Relaxed surfaces of Hf6Rh7Te4As3 (R3)

Miller indices refer to the conventional cell with roughly a = 11.5 Å, c = 10.7 Å. A slab's termination, or an adsorbate's site, needn't be the most stable one. Unless it was free, the lattice is the bulk crystal's, which may come from another functional.

A (3-1-21) slab (9 As, 18 Hf, 21 Rh and 12 Te atoms), relaxed in r2SCAN with the first 26 atoms held:
60
Lattice="7.5712 0 0 3.6124 15.198 0 0 0 26.5629" pbc="T T F"
Rh 1.399 5.848 11.075
As 9.921 14.94 11.266
Hf 5.059 2.548 11.398
Rh 6.185 11.503 11.544
As 3.833 5.292 11.688
Rh 7.532 2.007 11.913
Hf 2.496 8.02 12.029
Te 8.693 10.826 12.178
Hf 7.473 13.664 12.49
Te 2.424 1.19 12.745
Rh 4.863 7.496 12.75
Hf 1.277 4.058 12.858
Te 7.442 6.805 13.119
Rh 9.901 12.947 13.054
Hf 6.098 9.676 13.495
Rh 3.762 3.406 13.601
As 4.892 12.493 13.683
Rh 8.72 8.993 14.124
Te 6.311 2.681 14.22
Hf 4.959 5.626 14.53
Rh 6.331 14.504 14.65
As 3.669 8.397 14.841
Hf 9.991 11.204 14.973
Rh 7.505 4.96 15.119
As 8.765 13.948 15.263
Rh 4.893 10.663 15.488
Rh 7.646 12.307 7.765
Rh 1.312 2.852 8.197
Te 3.92 2.044 8.304
As 9.984 11.882 8.295
Hf 8.708 14.513 8.583
Te 8.921 7.694 8.966
Hf 2.467 4.845 9.084
Rh 3.503 14.04 9.201
Hf 7.625 10.406 9.373
Te 6.056 13.355 9.543
Rh 4.896 4.234 9.644
Hf 1.212 1.075 9.912
As 7.467 3.818 10.095
Rh 2.454 9.976 10.127
Te 5.067 9.218 10.52
Rh 3.799 0.301 10.576
Hf 3.654 12.141 10.972
Hf 3.863 1.471 15.596
Te 2.417 4.306 15.757
Hf 8.654 7.142 16.079
Rh 6.271 0.905 16.192
Te 7.413 9.816 16.431
Hf 6.14 12.739 16.459
Rh 3.669 6.399 16.578
Te 1.301 0.233 16.967
Hf 7.477 3.084 17.041
Rh 8.625 12.203 17.023
As 6.361 5.956 17.266
Rh 2.669 2.519 17.612
Te 3.684 11.661 17.914
Hf 9.899 14.301 17.887
As 5.117 1.628 18.399
Hf 4.011 4.53 18.366
Rh 6.239 3.924 18.962
